Relaxed crystal structures

La4Sb3 (I-43d), relaxed in PBE:
{"group": "I-43d", "cell": {"a": 9.715}, "sites": [["La", "16c", 0.0708, 0.0708, 0.0708], ["Sb", "12a", 0.375, 0, 0.25]]}

LaSb2 (Cmce), relaxed in PBE:
{"group": "Cmce", "cell": {"a": 6.379, "b": 6.261, "c": 18.683}, "sites": [["La", "8f", 0, 0.6346, 0.1095], ["Sb", "8f", 0, 0.1296, 0.0631], ["Sb", "8e", 0.25, 0.3694, 0.25]]}

LaSb (P4/mmm), relaxed in PBE:
{"group": "P4/mmm", "cell": {"a": 4.188, "c": 3.466}, "sites": [["La", "1a", 0, 0, 0], ["Sb", "1d", 0.5, 0.5, 0.5]]}

LaSb (P63/mmc), relaxed in PBE:
{"group": "P6_3/mmc", "cell": {"a": 4.571, "c": 8.037}, "sites": [["La", "2a", 0, 0, 0], ["Sb", "2c", "1/3", "2/3", 0.25]]}

LaSb (F-43m), relaxed in PBE:
{"group": "F-43m", "cell": {"a": 7.282}, "sites": [["La", "4a", 0, 0, 0], ["Sb", "4c", 0.25, 0.25, 0.25]]}

La2Sb3 (I-43d), relaxed in PBE:
{"group": "I-43d", "cell": {"a": 11.074}, "sites": [["La", "16c", 0.0352, 0.0352, 0.0352], ["Sb", "24d", 0.2473, 0, 0.25]]}
